Relaxed crystal structures

PbSnO4 (Cmmm), relaxed in r2SCAN:
{"group": "Cmmm", "cell": {"a": 6.885, "b": 6.914, "c": 3.291}, "sites": [["Pb", "2a", 0, 0, 0], ["Sn", "2c", 0.5, 0, 0.5], ["O", "4h", 0.2017, 0, 0.5], ["O", "4i", 0, 0.3143, 0]]}

PbSnO4 (Cmmm), relaxed in r2SCAN0:
{"group": "Cmmm", "cell": {"a": 6.81, "b": 6.839, "c": 3.253}, "sites": [["Pb", "2a", 0, 0, 0], ["Sn", "2c", 0.5, 0, 0.5], ["O", "4h", 0.201, 0, 0.5], ["O", "4i", 0, 0.3132, 0]]}

SnGe2O6 (C2/c), relaxed in r2SCAN:
{"group": "C2/c", "cell": {"a": 9.994, "b": 9.06, "c": 5.605, "beta": 109.53}, "sites": [["Sn", "4e", 0, 0.1014, 0.25], ["Ge", "8f", 0.1979, 0.4127, 0.2429], ["O", "8f", 0.1125, 0.07, 0.6367], ["O", "8f", 0.1306, 0.4908, 0.4617], ["O", "8f", 0.1507, 0.2291, 0.2036]]}

CsSn2(AsO4)3 (R-3c), relaxed in r2SCAN:
{"group": "R-3c", "cell": {"a": 8.7, "c": 25.483}, "sites": [["Cs", "6b", 0, 0, 0], ["Sn", "12c", 0, 0, 0.153], ["As", "18e", 0.2766, 0, 0.25], ["O", "36f", 0.0355, 0.1967, 0.8974], ["O", "36f", 0.0856, 0.2199, 0.1991]]}
